Relaxed structures: CsK2Cu3Sb2

One point defect at a time was put into CsK2Cu3Sb2: Cs vacancy; K-on-Cs antisite; K interstitial. The perfect cell has 32 atoms. Its lattice was held, and the atoms relaxed.

CsK2Cu3Sb2 (R-3m), relaxed in r2SCAN:
{"group": "R-3m", "cell": {"a": 6.13, "c": 22.122}, "sites": [["Cs", "3a", 0, 0, 0], ["Cu", "9d", 0, 0.5, 0.5], ["K", "6c", 0, 0, 0.4158], ["Sb", "6c", 0, 0, 0.2471]]}

CsK2Cu3Sb2 (R-3m), relaxed in PBEsol:
{"group": "R-3m", "cell": {"a": 6.021, "c": 21.896}, "sites": [["Cs", "3a", 0, 0, 0], ["Cu", "9d", 0, 0.5, 0.5], ["K", "6c", 0, 0, 0.4164], ["Sb", "6c", 0, 0, 0.2487]]}

A neutral Cs vacancy in CsK2Cu3Sb2 (R-3m), 32-atom cell, relaxed in r2SCAN:
{"group": "R-3m", "cell": {"a": 12.26, "c": 22.122}, "sites": [["Cs", "9e", 0, 0.5, 0], ["Cu", "18g", 0, 0.2554, 0.5], ["Cu", "18h", 0.0983, 0.1967, 0.173], ["K", "6c", 0, 0, 0.4145], ["K", "18h", 0.0247, 0.5124, 0.5874], ["Sb", "6c", 0, 0, 0.2372], ["Sb", "18h", 0.0105, 0.5052, 0.2489]]}

A neutral Cs vacancy in CsK2Cu3Sb2 (R-3m), 32-atom cell, relaxed in PBEsol:
{"group": "R-3m", "cell": {"a": 12.043, "c": 21.896}, "sites": [["Cs", "9e", 0, 0.5, 0], ["Cu", "18g", 0, 0.2518, 0.5], ["Cu", "18h", 0.0997, 0.1993, 0.1733], ["K", "6c", 0, 0, 0.4146], ["K", "18h", 0.024, 0.512, 0.5864], ["Sb", "6c", 0, 0, 0.2376], ["Sb", "18h", 0.011, 0.5055, 0.2508]]}

A neutral K-on-Cs antisite in CsK2Cu3Sb2 (R-3m), 32-atom cell, relaxed in r2SCAN:
{"group": "R-3m", "cell": {"a": 12.26, "c": 22.122}, "sites": [["Cs", "9e", 0, 0.5, 0], ["Cu", "18g", 0, 0.2522, 0.5], ["Cu", "18h", 0.075, 0.1501, 0.1635], ["K", "3a", 0, 0, 0], ["K", "6c", 0, 0, 0.4168], ["K", "18h", 0.0008, 0.5004, 0.4151], ["Sb", "6c", 0, 0, 0.2516], ["Sb", "18h", 0.0063, 0.5031, 0.7542]]}

A neutral K-on-Cs antisite in CsK2Cu3Sb2 (R-3m), 32-atom cell, relaxed in PBEsol:
{"group": "R-3m", "cell": {"a": 12.043, "c": 21.896}, "sites": [["Cs", "9e", 0, 0.5, 0], ["Cu", "18g", 0, 0.2531, 0.5], ["Cu", "18h", 0.0778, 0.1555, 0.1648], ["K", "3a", 0, 0, 0], ["K", "6c", 0, 0, 0.4173], ["K", "18h", 0.0004, 0.5002, 0.4157], ["Sb", "6c", 0, 0, 0.2519], ["Sb", "18h", 0.0046, 0.5023, 0.7522]]}

A neutral K interstitial in CsK2Cu3Sb2 (R-3m), 32-atom cell, relaxed in r2SCAN:
{"group": "R3m", "cell": {"a": 12.26, "c": 22.122}, "sites": [["Cs", "3a", 0, 0, 0.4401], ["Cs", "9b", 0.0026, 0.5013, 0.5003], ["Cu", "9b", 0.1049, 0.2098, 0.6812], ["Cu", "9b", 0.2093, 0.1047, 0.3208], ["Cu", "18c", 0.0815, 0.4078, 0.6652], ["K", "3a", 0, 0, 0.0901], ["K", "3a", 0, 0, 0.5871], ["K", "3a", 0, 0, 0.918], ["K", "9b", 0.0089, 0.5045, 0.9115], ["K", "9b", 0.169, 0.3381, 0.4157], ["Sb", "3a", 0, 0, 0.2632], ["Sb", "3a", 0, 0, 0.7412], ["Sb", "9b", 0.0017, 0.5009, 0.2476], ["Sb", "9b", 0.0156, 0.5078, 0.7459]]}

A neutral K interstitial in CsK2Cu3Sb2 (R-3m), 32-atom cell, relaxed in PBEsol:
{"group": "R3m", "cell": {"a": 12.043, "c": 21.896}, "sites": [["Cs", "3a", 0, 0, 0.4392], ["Cs", "9b", 0.0018, 0.5009, 0.5001], ["Cu", "9b", 0.1062, 0.2124, 0.6812], ["Cu", "9b", 0.2112, 0.1056, 0.3208], ["Cu", "18c", 0.0847, 0.4142, 0.6649], ["K", "3a", 0, 0, 0.0887], ["K", "3a", 0, 0, 0.5865], ["K", "3a", 0, 0, 0.9156], ["K", "9b", 0.0079, 0.504, 0.913], ["K", "9b", 0.169, 0.338, 0.4152], ["Sb", "3a", 0, 0, 0.2626], ["Sb", "3a", 0, 0, 0.7411], ["Sb", "9b", 0.0146, 0.5073, 0.7486], ["Sb", "9b", 0.1671, 0.3342, 0.58]]}
